Relaxed crystal structures

MoN (P63/mmc), no spin, relaxed in r2SCAN:
{"group": "P6_3/mmc", "cell": {"a": 2.847, "c": 5.676}, "sites": [["Mo", "2a", 0, 0, 0], ["N", "2c", "1/3", "2/3", 0.25]]}

MoN (P-6m2), no spin, relaxed in r2SCAN:
{"group": "P-6m2", "cell": {"a": 5.704, "c": 5.67}, "sites": [["Mo", "2g", 0, 0, 0.249], ["Mo", "6n", 0.494, 0.506, 0.2503], ["N", "1c", "1/3", "2/3", 0], ["N", "3j", 0.8323, 0.1677, 0], ["N", "1f", "2/3", "1/3", 0.5], ["N", "3k", 0.1657, 0.8343, 0.5]]}

MoN (P63/mmc), no spin, relaxed in r2SCAN:
{"group": "P6_3/mmc", "cell": {"a": 2.847, "c": 11.386}, "sites": [["Mo", "2a", 0, 0, 0], ["Mo", "2b", 0, 0, 0.25], ["N", "4f", "1/3", "2/3", 0.13]]}

MoN (P63mc), no spin, relaxed in r2SCAN:
{"group": "P6_3mc", "cell": {"a": 2.845, "c": 12.326}, "sites": [["Mo", "2b", "1/3", "2/3", 0], ["Mo", "2b", "1/3", "2/3", 0.7701], ["N", "2b", "1/3", "2/3", 0.6008], ["N", "2b", "1/3", "2/3", 0.384]]}

MoN (P-6m2), relaxed in PBEsol:
{"group": "P-6m2", "cell": {"a": 2.824, "c": 8.512}, "sites": [["Mo", "1a", 0, 0, 0], ["Mo", "2g", 0, 0, 0.3347], ["N", "1d", "1/3", "2/3", 0.5], ["N", "2i", "2/3", "1/3", 0.1595]]}

MoN (P63/mmc), relaxed in PBEsol:
{"group": "P6_3/mmc", "cell": {"a": 5.732, "c": 5.243}, "sites": [["Mo", "6g", 0.5, 0, 0], ["N", "6h", 0.1813, 0.3626, 0.25]]}

MoN (Pnma), relaxed in PBEsol:
{"group": "Pnma", "cell": {"a": 11.025, "b": 2.839, "c": 5.054}, "sites": [["Mo", "4c", 0.1212, 0.25, 0.613], ["Mo", "4c", 0.8719, 0.25, 0.9538], ["N", "4c", 0.0104, 0.25, 0.2533], ["N", "4c", 0.2599, 0.25, 0.9061]]}

MoN (Pnma), relaxed in PBEsol:
{"group": "Pnma", "cell": {"a": 5.617, "b": 2.837, "c": 4.931}, "sites": [["Mo", "4c", -0.0012, 0.25, 0.2324], ["N", "4c", 0.2391, 0.25, 0.5838]]}

MoN (Cmce), no spin, relaxed in r2SCAN:
{"group": "Cmce", "cell": {"a": 5.748, "b": 10.003, "c": 5.61}, "sites": [["Mo", "8d", 0.2247, 0, 0], ["Mo", "8f", 0, 0.2347, -0.0001], ["N", "8f", 0, 0.9164, 0.2731], ["N", "8e", 0.25, 0.1665, 0.25]]}

MoN (P21/c), relaxed in r2SCAN:
{"group": "P2_1/c", "cell": {"a": 5.799, "b": 5.604, "c": 5.758, "beta": 120.37}, "sites": [["Mo", "4e", 0.9984, 0.0004, 0.2232], ["Mo", "4e", 0.4704, -0.0012, 0.2473], ["N", "4e", 0.8329, 0.2731, 0.9153], ["N", "4e", 0.3329, 0.2564, 0.415]]}

MoN (R3m), no spin, relaxed in r2SCAN:
{"group": "R3m", "cell": {"a": 2.849, "c": 35.463}, "sites": [["Mo", "3a", 0, 0, 0.0587], ["Mo", "3a", 0, 0, 0.1389], ["Mo", "3a", 0, 0, 0.2191], ["Mo", "3a", 0, 0, 0.2988], ["N", "3a", 0, 0, 0.0006], ["N", "3a", 0, 0, 0.4318], ["N", "3a", 0, 0, 0.5105], ["N", "3a", 0, 0, 0.9267]]}
